Relaxed crystal structures

RbAgZrSeS2 (P21/m), relaxed in r2SCAN:
{"group": "P2_1/m", "cell": {"a": 8.563, "b": 3.896, "c": 9.876, "beta": 111.09}, "sites": [["Rb", "2e", 0.2332, 0.25, 0.2559], ["Ag", "2e", 0.0725, 0.25, 0.6062], ["Zr", "2e", 0.6818, 0.25, 0.1527], ["S", "2e", 0.1269, 0.25, 0.872], ["S", "2e", 0.5337, 0.25, 0.8703], ["Se", "2e", 0.7326, 0.25, 0.4347]]}

RbAgHfSeS2 (P21/m), relaxed in r2SCAN:
{"group": "P2_1/m", "cell": {"a": 8.538, "b": 3.858, "c": 9.886, "beta": 111.1}, "sites": [["Rb", "2e", 0.2343, 0.25, 0.2588], ["Ag", "2e", 0.0693, 0.25, 0.6063], ["Hf", "2e", 0.6799, 0.25, 0.1521], ["S", "2e", 0.13, 0.25, 0.8729], ["S", "2e", 0.535, 0.25, 0.8722], ["Se", "2e", 0.7299, 0.25, 0.4314]]}

CsAgZrSeS2 (P21/m), relaxed in r2SCAN:
{"group": "P2_1/m", "cell": {"a": 8.892, "b": 3.912, "c": 10.215, "beta": 113.54}, "sites": [["Cs", "2e", 0.2389, 0.25, 0.2586], ["Ag", "2e", 0.0712, 0.25, 0.6065], ["Zr", "2e", 0.6812, 0.25, 0.1513], ["S", "2e", 0.1337, 0.25, 0.8683], ["S", "2e", 0.5275, 0.25, 0.8739], ["Se", "2e", 0.7391, 0.25, 0.4277]]}

BaAgScSeS2 (P21/m), relaxed in r2SCAN:
{"group": "P2_1/m", "cell": {"a": 8.042, "b": 4.031, "c": 9.324, "beta": 107.61}, "sites": [["Ba", "2e", 0.2204, 0.25, 0.2474], ["Ag", "2e", 0.089, 0.25, 0.5968], ["Sc", "2e", 0.6759, 0.25, 0.1474], ["S", "2e", 0.1125, 0.25, 0.8711], ["S", "2e", 0.5438, 0.25, 0.8628], ["Se", "2e", 0.7193, 0.25, 0.4545]]}

KAgZrSeS2 (P21/m), relaxed in r2SCAN:
{"group": "P2_1/m", "cell": {"a": 8.312, "b": 3.88, "c": 9.582, "beta": 108.85}, "sites": [["K", "2e", 0.226, 0.25, 0.252], ["Ag", "2e", 0.0742, 0.25, 0.6056], ["Zr", "2e", 0.6812, 0.25, 0.1545], ["S", "2e", 0.1225, 0.25, 0.8756], ["S", "2e", 0.54, 0.25, 0.8667], ["Se", "2e", 0.7272, 0.25, 0.4424]]}

BaYAgSeS2 (P21/m), relaxed in r2SCAN:
{"group": "P2_1/m", "cell": {"a": 8.37, "b": 4.138, "c": 9.364, "beta": 105.73}, "sites": [["Ba", "2e", 0.2044, 0.25, 0.238], ["Ag", "2e", 0.0873, 0.25, 0.5914], ["Y", "2e", 0.6745, 0.25, 0.155], ["S", "2e", 0.1099, 0.25, 0.8686], ["S", "2e", 0.5515, 0.25, 0.8535], ["Se", "2e", 0.7376, 0.25, 0.4729]]}

RbAgZrSeS2 (Pnma), relaxed in r2SCAN:
{"group": "Pnma", "cell": {"a": 15.031, "b": 3.896, "c": 10.487}, "sites": [["Rb", "4c", 0.2388, 0.25, 0.4447], ["Ag", "4c", 0.9824, 0.25, 0.5932], ["Zr", "4c", 0.0152, 0.25, 0.164], ["S", "4c", 0.8764, 0.25, 0.7767], ["S", "4c", 0.0814, 0.25, 0.9336], ["Se", "4c", 0.8997, 0.25, 0.3557]]}

RbAgZrSeS2 (Cmcm), relaxed in r2SCAN:
{"group": "Cmcm", "cell": {"a": 3.876, "b": 15.157, "c": 10.397}, "sites": [["Zr", "4a", 0, 0, 0], ["Rb", "4c", 0, 0.7508, 0.25], ["Ag", "4c", 0, 0.4517, 0.25], ["Se", "4c", 0, 0.0678, 0.25], ["S", "8f", 0, 0.3856, 0.0352]]}
